Relaxed structures: Cmcm TiSi2(010) on P63/mmc Mg(0001)

11 cells of TiSi2(010) on 16 of Mg(0001), with [103] along [7-5-20]; the film is strained by +0.6% and −1.6% in the plane and +0.4% along its normal. The learned potential PET-MAD placed the film on the substrate, for up to three pairs of terminations. DFT then relaxed up to 6 Å on each side of the interface, with the rest of the substrate held and the rest of the film rigid, and the same atoms of each slab alone.

The strained slab of Cmcm TiSi2(010) alone (88 Si and 44 Ti atoms), relaxed in r2SCAN+rVV10:
132
Lattice="-3.1418 10.8834 0 -12.567 0 0 0 0 25.6" pbc="T T F"
Si -7.251 0.975 7.011
Si -12.107 1.964 7.012
Si -4.395 2.954 7.013
Si -9.25 3.943 7.012
Si -1.539 4.932 7.012
Si -6.394 5.922 7.013
Si -11.25 6.911 7.012
Si -3.538 7.9 7.011
Si -8.393 8.89 7.013
Si -13.249 9.879 7.012
Si -5.538 10.868 7.012
Si -4.823 0.48 7.098
Si -9.679 1.469 7.098
Si -1.967 2.459 7.098
Si -6.823 3.448 7.098
Si -11.678 4.438 7.098
Si -3.966 5.427 7.098
Si -8.822 6.416 7.098
Si -13.677 7.406 7.098
Si -5.966 8.395 7.098
Si -10.821 9.385 7.098
Si -3.11 10.374 7.098
Ti -0.968 0.975 9.172
Ti -5.823 1.964 9.172
Ti -10.679 2.953 9.172
Ti -2.967 3.943 9.172
Ti -7.822 4.932 9.172
Ti -12.678 5.922 9.172
Ti -4.966 6.911 9.172
Ti -9.822 7.9 9.172
Ti -14.677 8.89 9.172
Ti -6.966 9.879 9.172
Ti -11.821 10.868 9.172
Si -11.107 0.48 9.643
Si -3.395 1.469 9.643
Si -8.251 2.459 9.642
Si -13.106 3.448 9.642
Si -5.395 4.437 9.643
Si -10.25 5.427 9.642
Si -2.539 6.416 9.642
Si -7.394 7.406 9.643
Si -12.249 8.395 9.642
Si -4.538 9.384 9.642
Si -9.393 10.374 9.642
Si -7.251 0.975 11.275
Si -12.107 1.964 11.276
Si -4.395 2.953 11.276
Si -9.251 3.943 11.276
Si -1.539 4.932 11.276
Si -6.394 5.922 11.276
Si -11.25 6.911 11.276
Si -3.538 7.9 11.275
Si -8.394 8.89 11.276
Si -13.249 9.879 11.276
Si -5.537 10.868 11.276
Ti -4.823 0.48 11.911
Ti -9.679 1.469 11.911
Ti -1.967 2.459 11.911
Ti -6.823 3.448 11.911
Ti -11.678 4.438 11.911
Ti -3.967 5.427 11.911
Ti -8.822 6.416 11.911
Ti -13.678 7.406 11.911
Ti -5.966 8.395 11.911
Ti -10.821 9.385 11.911
Ti -3.11 10.374 11.911
Si -11.107 0.481 13.905
Si -0.968 0.974 13.893
Si -3.396 1.47 13.905
Si -5.823 1.963 13.893
Si -8.251 2.46 13.905
Si -10.679 2.953 13.893
Si -13.107 3.449 13.905
Si -2.967 3.942 13.893
Si -5.395 4.439 13.905
Si -7.823 4.932 13.893
Si -10.251 5.428 13.905
Si -12.678 5.921 13.893
Si -2.539 6.418 13.905
Si -4.966 6.91 13.893
Si -7.394 7.407 13.905
Si -9.822 7.9 13.893
Si -12.25 8.396 13.905
Si -14.677 8.889 13.893
Si -4.538 9.386 13.905
Si -6.966 9.879 13.893
Si -9.394 10.375 13.905
Si -11.821 10.868 13.893
Ti -7.253 0.974 15.858
Ti -12.108 1.964 15.858
Ti -4.396 2.953 15.858
Ti -9.252 3.942 15.858
Ti -1.54 4.932 15.858
Ti -6.396 5.921 15.858
Ti -11.251 6.911 15.858
Ti -3.54 7.9 15.858
Ti -8.395 8.889 15.858
Ti -13.25 9.879 15.858
Ti -5.539 10.868 15.858
Si -4.824 0.478 16.541
Si -9.68 1.468 16.541
Si -1.968 2.457 16.541
Si -6.824 3.446 16.541
Si -11.679 4.436 16.541
Si -3.968 5.425 16.541
Si -8.823 6.415 16.541
Si -13.678 7.404 16.541
Si -5.967 8.393 16.541
Si -10.822 9.383 16.541
Si -3.111 10.372 16.541
Si -0.973 0.973 18.261
Si -5.828 1.963 18.261
Si -10.684 2.952 18.261
Si -2.972 3.941 18.261
Si -7.827 4.931 18.261
Si -12.683 5.92 18.261
Si -4.971 6.91 18.261
Si -9.827 7.899 18.261
Si -14.682 8.888 18.261
Si -6.971 9.878 18.261
Si -11.826 10.867 18.261
Ti -11.11 0.478 18.468
Ti -3.398 1.468 18.468
Ti -8.254 2.457 18.468
Ti -13.109 3.446 18.468
Ti -5.397 4.436 18.468
Ti -10.253 5.425 18.468
Ti -2.541 6.415 18.468
Ti -7.397 7.404 18.468
Ti -12.252 8.393 18.468
Ti -4.541 9.383 18.468
Ti -9.396 10.372 18.468
